Relaxed structures from a DFT study of an In dangling bond (backed by two P and one O) near the interface of Al2O3 on In-terminated InP(001)

They can include metastable forms and reference structures, such as a clean host or a free molecule. Learned potentials proposed many of the starting structures, and made any amorphous part.

A periodic cell (Al116H3In112O196P96, charge -1), relaxed in HSE06:
523
Lattice="11.8136 11.8136 0 -11.8136 11.8136 0 0.3338 0.4991 31.6408" pbc="T T T"
In -5.382 5.714 0.014
In -5.382 17.529 0.013
O -3.95 10.815 0.107
O 7.865 10.818 0.102
In -11.3 11.944 0.076
In 0.515 11.944 0.077
In -2.837 14.874 0.149
In -2.837 3.061 0.15
In 2.745 3.324 0.234
In -0.322 6.309 0.172
In 2.746 15.137 0.234
In -0.324 18.123 0.172
In -5.746 11.839 0.438
In 6.067 11.839 0.434
In -2.898 9.221 0.898
In 8.915 9.222 0.896
In -8.879 9.091 0.984
In 2.937 9.091 0.981
P 4.517 4.75 1.567
P 4.516 16.564 1.566
P -1.528 4.65 1.697
P -4.399 13.584 1.703
P 7.413 13.583 1.702
P -1.529 16.464 1.697
P 1.543 1.714 1.82
P 1.361 7.422 1.844
P -4.497 7.48 1.776
P 7.317 7.48 1.776
P 1.542 13.528 1.822
P 1.36 19.234 1.845
P -1.181 10.767 1.859
P 10.632 10.767 1.859
P -7.268 10.631 2.046
P 4.546 10.631 2.044
In -5.913 15.082 3.149
In 5.899 15.082 3.147
In 0.007 3.199 3.184
In 3.061 6.078 3.222
In -2.847 12.117 3.207
In 8.966 12.117 3.205
In 0.006 15.012 3.186
In 3.06 17.892 3.223
In -2.963 6.093 3.258
In 0.043 9.113 3.317
In -2.963 17.905 3.26
In 0.043 20.926 3.317
In -5.836 8.989 3.369
In 5.978 8.988 3.368
In -8.84 12.146 3.385
In 2.973 12.145 3.384
P -1.446 1.776 4.743
P -4.434 4.643 4.737
P 1.541 4.626 4.684
P -1.454 7.586 4.716
P -4.316 10.573 4.686
P 7.498 10.572 4.685
P -7.279 13.595 4.744
P -1.448 13.591 4.747
P 4.534 13.595 4.743
P 1.54 16.44 4.685
P -4.432 16.454 4.74
P -1.453 19.399 4.718
P -7.393 7.588 4.782
P 4.422 7.587 4.782
P -10.265 10.565 4.79
P 1.547 10.566 4.791
In 0.029 0.257 6.193
In -2.93 3.207 6.222
In 3.002 3.196 6.217
In -5.87 6.13 6.228
In 0.071 6.128 6.165
In 5.944 6.128 6.23
In -2.89 9.093 6.204
In 8.924 9.093 6.203
In -5.816 12.045 6.175
In 5.996 12.044 6.17
In 0.027 12.07 6.196
In -2.931 15.019 6.231
In 3.001 15.009 6.217
In 0.071 17.942 6.17
In -8.811 9.105 6.269
In 3.001 9.103 6.268
P 1.525 1.713 7.678
P -1.422 4.678 7.665
P 4.467 4.663 7.702
P -4.387 7.631 7.675
P 1.509 7.607 7.687
P 7.428 7.63 7.674
P -7.305 10.592 7.683
P -1.43 10.577 7.677
P 4.507 10.594 7.677
P 10.387 10.578 7.675
P -4.38 13.517 7.698
P 1.522 13.528 7.678
P 7.435 13.519 7.688
P -1.421 16.493 7.672
P 4.467 16.479 7.7
P 1.512 19.423 7.69
In 0.044 3.194 9.149
In -2.893 6.159 9.142
In -2.894 17.974 9.149
In 2.995 6.144 9.165
In -5.852 9.105 9.17
In 0.035 9.096 9.155
In 5.958 9.103 9.162
In -2.896 12.046 9.173
In 8.919 12.05 9.161
In -8.804 12.057 9.158
In 3.004 12.053 9.152
In -5.858 15.005 9.169
In 0.043 15.005 9.158
In 5.957 15.003 9.158
In 2.997 17.958 9.166
In 0.038 20.912 9.156
P -1.413 1.709 10.636
P -4.371 4.683 10.615
P 1.5 4.686 10.628
P -7.321 7.603 10.633
P -1.424 7.614 10.639
P 4.487 7.607 10.626
P -10.305 10.585 10.622
P -4.375 10.571 10.644
P 1.504 10.583 10.617
P 7.437 10.579 10.628
P -7.34 13.537 10.637
P -1.417 13.523 10.641
P 4.474 13.538 10.624
P -4.371 16.499 10.62
P 1.504 16.504 10.63
P -1.42 19.435 10.64
In -2.884 3.217 12.084
In 2.985 3.217 12.086
In -5.828 6.146 12.133
In 0.045 6.148 12.144
In 5.979 6.153 12.131
In -2.904 9.082 12.115
In 2.962 9.067 12.055
In 8.902 9.092 12.1
In 0.041 12.04 12.148
In 11.863 12.048 12.146
In -5.822 12.093 12.11
In 5.974 12.079 12.091
In -2.884 15.033 12.1
In 2.985 15.021 12.079
In 0.039 17.958 12.149
In 2.969 20.883 12.06
P -7.348 10.55 13.465
P 4.454 10.555 13.462
P 1.507 1.777 13.584
P -1.418 4.648 13.619
P 4.478 4.659 13.563
P -4.324 7.584 13.631
P 1.512 7.644 13.614
P 7.486 7.61 13.609
P -1.473 10.56 13.601
P 10.348 10.562 13.596
P -4.355 13.59 13.573
P 1.502 13.594 13.566
P 7.454 13.581 13.552
P -1.418 16.471 13.621
P 4.479 16.467 13.566
P 1.517 19.457 13.613
In 5.967 9.166 14.948
In -8.76 12.072 14.915
In 3.01 12.056 14.905
In 3.007 6.124 15.03
In -5.823 9.178 14.959
In 8.903 12.104 15.048
In 2.992 17.922 15.037
In -0.047 9.056 15.1
In -2.876 12.142 15.088
In -5.835 15.049 15.089
In 5.933 14.987 15.06
In -2.898 17.893 15.149
In -0.045 20.86 15.101
In 0.031 3.199 15.158
In -2.858 6.083 15.161
In 0.002 14.978 15.163
P 4.591 7.596 16.431
P -4.543 10.778 16.449
P 1.386 10.759 16.378
P 7.259 10.771 16.448
P -7.149 13.301 16.438
P 4.628 13.283 16.441
P 4.6 19.395 16.418
P 1.416 22.559 16.365
P 1.568 4.696 16.581
P 10.395 13.464 16.627
P -4.339 16.411 16.64
P 7.422 16.389 16.619
P 1.55 16.501 16.571
P -1.32 7.46 16.718
P -1.477 13.557 16.66
P -1.333 19.28 16.697
In 2.94 9.122 17.42
In 2.945 20.903 17.438
In -3.025 9.111 17.514
In 8.791 9.112 17.516
In -8.769 14.733 17.645
In 3.023 14.739 17.652
In 6.33 6.422 17.925
In -5.516 6.423 17.951
In 0.22 12.322 18.119
In 8.815 14.783 18.142
In 0.311 0.44 18.155
O 1.479 7.947 18.359
In 6.03 12.151 18.449
In 0.42 17.956 18.429
O 1.471 19.731 18.358
In 0.479 6.158 18.45
In -5.752 12.186 18.47
O -4.541 8.092 18.579
O 7.274 8.108 18.581
In -2.785 15.06 18.589
O 1.487 2.029 18.767
O 1.485 13.838 18.778
O 7.749 13.206 19.139
O -4.06 13.142 19.187
O -7.412 15.108 19.163
O 4.406 15.108 19.156
H -2.238 4.021 19.28
O -9.141 10.102 19.3
O 2.697 10.11 19.301
O 8.616 10.213 19.342
O -3.195 10.181 19.351
O 3.317 5.954 19.678
Al 1.314 8.996 19.744
O 3.356 17.779 19.672
Al 1.299 20.778 19.743
O -6.202 10.21 19.821
O 5.634 10.25 19.811
O -7.514 12.468 19.763
O 4.307 12.475 19.755
O 0.653 4.58 19.9
Al -4.698 9.268 19.906
Al 7.125 9.278 19.908
O 0.661 16.396 19.901
O -5.799 17.638 19.942
Al 4.555 4.803 19.995
O -0.382 9.343 20.026
Al 4.567 16.609 20
O 6.043 17.611 19.954
O -0.397 21.149 20.01
O -0.332 11.791 20.054
O 11.498 11.781 20.067
Al 1.09 2.907 20.231
Al 1.089 14.719 20.237
Al -1.737 10.632 20.318
Al 10.08 10.633 20.315
Al -7.85 10.813 20.312
Al 3.968 10.826 20.319
O -0.127 6.924 20.621
O -0.131 18.741 20.62
Al -7.47 14.021 20.747
Al 4.346 14.024 20.741
O -0.43 2.447 21.011
Al -3.896 13.192 20.962
Al 7.93 13.217 20.951
O -0.429 14.264 21.026
Al 3.034 6.777 21.148
O 2.234 8.305 21.103
O 6.218 13.974 21.123
Al 3.046 18.588 21.143
O 2.233 20.109 21.1
O 2.555 2.91 21.229
O -5.607 13.973 21.151
O 2.562 14.725 21.229
O 9.494 12.244 21.327
Al 0.391 5.476 21.387
O -4.682 8.2 21.374
O 7.12 8.211 21.374
O -2.319 12.233 21.353
Al 0.392 17.292 21.384
Al -5.65 6.689 21.524
Al 6.153 6.691 21.517
Al -0.868 8.321 21.502
Al -0.879 20.134 21.498
O -2.27 9.518 21.605
O -7.107 15.814 21.587
O 4.717 15.805 21.588
O -2.282 21.335 21.595
O -3.32 14.846 21.724
O 8.5 14.853 21.694
Al -0.475 12.576 21.77
Al 11.343 12.584 21.775
O -8.671 10.626 21.979
O 3.149 10.631 21.982
Al -1.589 3.232 22.134
O 2.053 5.622 22.138
O 4.494 6.881 22.134
O 7.273 11.948 22.142
Al -1.593 15.047 22.149
Al -5.157 15.465 22.133
Al 6.658 15.467 22.119
O 2.06 17.435 22.129
O 4.502 18.693 22.135
O -4.547 11.944 22.172
O 4.241 12.963 22.341
O -0.936 4.866 22.4
O -7.582 12.965 22.354
O -0.937 16.685 22.401
O -10.614 12.695 22.549
O 1.199 12.697 22.546
O -4.94 17.237 22.544
O 6.881 17.231 22.546
Al 3.021 4.055 22.586
O -1.983 7.366 22.638
Al 2.129 9.236 22.623
Al 3.019 15.867 22.588
O -1.99 19.185 22.635
Al 2.125 21.047 22.617
Al -3.374 8.547 22.672
Al 8.43 8.55 22.671
O 0.313 9.025 22.696
O 0.307 20.843 22.683
Al -5.905 12.876 22.818
Al 5.917 12.87 22.806
Al -2.894 11.505 23.018
Al 8.919 11.505 23.002
Al -9 12.108 22.994
Al 2.816 12.118 22.991
O -0.993 11.447 23.209
O 10.814 11.443 23.19
O -0.885 2.294 23.462
O -0.886 14.116 23.478
Al -1.613 6 23.648
O -5.364 14.477 23.588
O 6.461 14.47 23.567
Al -1.618 17.818 23.648
O 1.572 3.698 23.77
O 2.855 8.083 23.783
O 8.504 9.966 23.847
O 1.569 15.515 23.768
O 2.851 19.895 23.779
O 4.1 4.729 23.873
O -3.304 9.96 23.854
O 4.101 16.544 23.869
Al 0.98 2.016 23.951
Al 3.782 6.543 23.967
O -4.249 7.69 24.023
O 7.566 7.696 24.024
Al -0.075 10.203 23.979
Al 0.972 13.833 23.95
Al 3.78 18.356 23.962
Al -0.078 22.017 23.969
Al -4.629 5.998 24.24
O 1.755 10.311 24.233
O -3.033 12.903 24.178
O 8.783 12.904 24.161
Al -4.642 17.82 24.241
O 1.75 22.121 24.228
O -2.933 5.181 24.452
O -9.075 13.007 24.549
O 2.744 13.02 24.542
O -2.938 17.001 24.454
O -0.145 6.335 24.603
O -5.72 12.239 24.601
O 6.104 12.236 24.586
O -0.147 18.153 24.601
Al -4.537 13.536 24.802
Al 7.281 13.536 24.791
Al 1.138 5.082 24.864
O 5.273 6.836 24.859
Al 1.133 16.897 24.865
O 5.265 18.638 24.867
Al -1.581 13.454 25.12
Al 10.232 13.455 25.112
Al 2.365 8.95 25.244
Al 2.362 20.762 25.24
Al -3.677 8.946 25.287
Al 8.138 8.951 25.284
O 0.202 1.42 25.419
O 2.569 5.935 25.385
O -0.85 9.556 25.42
O 0.206 13.236 25.424
Al -6.829 16.351 25.387
Al 4.982 16.376 25.39
O -5.091 16.569 25.418
O 6.726 16.568 25.417
O 2.568 17.746 25.383
O -0.853 21.373 25.412
O -5.489 9.563 25.596
O 6.326 9.568 25.593
O -2.407 7.583 25.759
O -2.406 19.401 25.759
Al -3.358 4.127 25.909
Al -0.49 7.753 25.872
Al -3.361 15.943 25.909
Al -0.492 19.568 25.871
O -1.659 3.32 25.995
Al 5.376 8.16 26.048
O -1.662 15.134 26.001
Al -6.44 8.155 26.05
Al -5.769 11.241 26.071
Al 6.045 11.245 26.062
Al -8.166 13.195 26.062
Al 3.648 13.209 26.058
O -7.256 14.768 26.137
O 4.556 14.783 26.133
O -4.041 14.306 26.247
O 7.775 14.303 26.236
O 1.21 8.302 26.378
O 3.695 8.742 26.359
O 1.207 20.117 26.377
O 3.692 20.553 26.356
O 0.997 4.276 26.453
O -2.12 12.281 26.516
O 9.691 12.282 26.505
O 0.995 16.092 26.455
O 4.538 11.826 26.747
O -7.278 11.815 26.759
O -3.254 9.721 26.891
O 8.56 9.724 26.888
Al -1.576 10.516 26.885
Al 10.236 10.518 26.881
Al 0.715 0.974 27
O 4.462 5.316 27.009
Al 0.717 12.787 27.004
O 4.459 17.139 27.016
Al 2.58 5.082 27.137
Al 2.578 16.896 27.138
Al -0.437 3.589 27.247
O -0.754 6.536 27.208
Al -2.517 6.644 27.241
O 0.219 11.173 27.247
O -0.755 18.35 27.206
Al -2.519 18.458 27.239
O 0.215 22.988 27.243
O -5.288 7.455 27.253
O 6.527 7.456 27.25
O -9.459 13.244 27.311
O 2.357 13.248 27.309
Al -0.438 15.402 27.251
O -3.21 5.053 27.445
O -4.912 12.086 27.424
O 6.901 12.087 27.417
O -3.212 16.869 27.446
Al -3.427 13.11 27.604
Al 8.387 13.109 27.597
Al 2.568 8.08 27.742
Al 2.567 19.896 27.742
Al -7.042 15.456 27.892
Al 4.772 15.46 27.89
O -0.303 1.995 28.053
O 1.9 6.421 28.109
O -0.3 13.809 28.058
O 1.898 18.237 28.108
Al 7.641 8.864 28.247
Al 5.52 6.324 28.262
Al -4.173 8.863 28.25
Al 5.518 18.14 28.268
O 3.033 3.79 28.366
O -1.022 9.429 28.424
O 3.033 15.606 28.366
O -1.023 21.242 28.419
O 4.127 7.544 28.536
Al -6.459 12.179 28.54
Al 5.356 12.181 28.534
O 4.125 19.363 28.538
Al 0.248 6.133 28.562
O -5.732 9.681 28.643
O 6.08 9.68 28.639
O -6.963 13.893 28.637
O 4.852 13.896 28.632
O -5.694 16.441 28.644
O 6.12 16.443 28.643
Al 0.246 17.948 28.561
O -2.994 7.477 28.663
O -2.995 19.292 28.66
O -0.163 4.43 28.825
O 1.978 9.526 28.849
Al 0.387 10.368 28.776
O -3.293 14.503 28.762
O 8.517 14.501 28.754
O -0.162 16.245 28.826
O 1.977 21.341 28.848
Al 0.386 22.183 28.773
Al -8.781 13.738 28.938
Al 3.034 13.739 28.936
Al -3.969 16.076 28.915
Al 7.844 16.076 28.914
O -2.629 12.146 29.063
O 9.186 12.146 29.055
O -8.152 11.949 29.339
O 3.665 11.948 29.332
Al -1.168 13.036 29.428
Al 10.646 13.036 29.425
Al 5.153 8.549 29.563
Al -6.662 8.552 29.566
Al -1.82 8.403 29.674
O 8.467 9.552 29.749
Al -1.82 20.218 29.672
O -0.352 7.11 29.817
O -3.347 9.55 29.753
O -0.352 18.925 29.816
O -5.737 7.082 29.944
O 6.08 7.081 29.941
O -0.036 11.71 29.909
O -0.037 23.524 29.906
Al -8.811 10.503 29.961
Al 3.007 10.503 29.959
Al -3.803 11.209 29.988
Al 8.012 11.211 29.984
O -5.397 12.036 30.03
O 6.418 12.038 30.025
O 1.712 2.148 30.146
O 1.715 13.962 30.146
Al 0.55 3.493 30.18
Al 0.551 15.306 30.18
O -3.727 4.83 30.628
O -3.726 16.645 30.629
O -0.931 2.495 30.726
O -7.666 9.371 30.706
O 4.151 9.37 30.704
O -0.928 14.308 30.729
H -7.559 14.864 30.852
H 4.257 14.861 30.854
O 1.266 4.732 31.206
O 1.267 16.545 31.206
O -1.458 8.44 31.427
O -9.71 10.836 31.426
O 2.109 10.839 31.424
O -1.46 20.255 31.425
